Relaxed point defects in MoW4 (I4/m)

Each is one defect in a periodic cell, named by the atoms that it adds and removes. Nearby atoms may have rearranged, and its site needn't be the most stable one. Unless it was free, the lattice is the bulk crystal's, which may come from another functional.

Cu in place of one W atom (CuMo12W47), relaxed in r2SCAN:
60
Lattice="-7.078 7.078 0 7.078 0 9.4935 14.1559 14.1559 18.9871" pbc="T T T"
W -0.708 2.123 1.591
W 1.422 2.836 3.123
W -1.414 4.245 3.166
W -2.117 6.375 4.748
Mo 3.544 3.542 4.754
W 0.71 4.959 4.752
W 4.247 1.419 6.329
W 2.839 5.661 6.33
Mo 0.006 7.08 6.331
Mo 3.539 3.545 7.917
W 4.962 6.375 7.915
W 2.131 7.779 7.908
W -0.708 9.201 7.906
W 5.697 4.228 9.495
W 2.848 5.663 9.495
Mo 0.023 7.115 9.495
Mo 7.07 7.084 9.495
W 4.215 8.52 9.495
Cu 1.402 9.898 9.495
W 7.787 4.966 11.078
W 4.962 6.375 11.075
W 2.131 7.779 11.082
W 6.38 9.198 11.074
Mo 3.552 10.623 11.081
Mo 7.081 7.082 12.661
W 4.248 8.499 12.658
W 8.499 9.914 12.67
W 5.664 11.325 12.659
W 2.835 12.741 12.659
W 9.203 7.786 14.237
W 6.378 9.202 14.237
W 7.788 12.037 14.238
W 4.961 13.453 14.242
W 11.326 8.5 15.825
W 5.664 11.323 15.824
W 9.913 12.741 15.824
Mo 7.081 14.16 15.823
W 8.5 9.914 15.867
Mo 10.63 10.623 17.402
W 7.787 12.044 17.405
W 12.04 13.454 17.407
W 9.208 14.866 17.411
W 6.38 16.276 17.409
W 12.746 11.337 18.989
W 9.899 12.706 18.989
W 11.326 15.566 18.989
W 8.501 16.992 18.989
W 14.863 12.034 20.568
W 12.04 13.454 20.57
W 9.208 14.866 20.567
Mo 10.617 17.701 20.567
Mo 14.162 14.158 22.152
W 11.325 15.575 22.155
W 9.917 19.817 22.154
W 16.281 14.863 23.741
W 13.456 16.28 23.74
Mo 10.622 17.698 23.729
W 15.577 16.992 25.307
W 12.742 18.403 25.318
W 14.863 19.112 26.903

Cu in place of one Mo atom (CuMo11W48), relaxed in r2SCAN:
60
Lattice="-7.078 7.078 0 7.078 0 9.4935 14.1559 14.1559 18.9871" pbc="T T T"
W -0.703 2.133 1.587
W 1.42 2.836 3.165
W -1.415 4.249 3.168
W 0.71 4.958 4.743
W -2.118 6.375 4.744
W 4.248 1.419 6.332
W 2.839 5.664 6.331
Mo 0.004 7.08 6.376
Mo 3.543 3.542 7.914
W 4.964 6.372 7.916
W 2.134 7.787 7.909
W -0.703 9.21 7.909
W 5.654 4.249 9.495
W 2.805 5.682 9.495
Cu 0.004 7.08 9.494
W 4.251 8.508 9.495
W 1.402 9.881 9.495
W 7.791 4.962 11.074
W 4.964 6.372 11.074
W 2.135 7.787 11.081
W 6.374 9.199 11.074
Mo 3.543 10.62 11.077
Mo 7.082 7.08 12.673
W 4.251 8.499 12.661
W 8.501 9.912 12.661
W 5.666 11.324 12.659
W 2.836 12.739 12.661
W 9.204 7.786 14.237
W 6.376 9.202 14.237
Mo 3.543 10.619 14.242
W 7.788 12.036 14.247
W 4.96 13.452 14.246
W 11.329 8.499 15.822
W 8.498 9.914 15.825
W 5.663 11.327 15.822
W 9.913 12.739 15.822
Mo 7.082 14.158 15.811
Mo 10.621 10.619 17.407
W 7.79 12.04 17.41
W 12.03 13.451 17.403
W 9.2 14.867 17.41
W 6.374 16.276 17.41
W 12.763 11.358 18.989
W 9.914 12.73 18.989
Mo 7.082 14.159 18.989
W 11.36 15.556 18.989
W 8.511 16.99 18.989
W 14.867 12.028 20.575
W 12.03 13.451 20.575
W 9.2 14.867 20.567
Mo 10.621 17.697 20.57
Mo 14.16 14.158 22.107
W 11.326 15.575 22.152
W 9.917 19.82 22.152
W 16.282 14.864 23.74
W 13.454 16.28 23.74
Mo 10.621 17.697 23.735
W 15.579 16.99 25.316
W 12.744 18.402 25.319
W 14.867 19.106 26.896
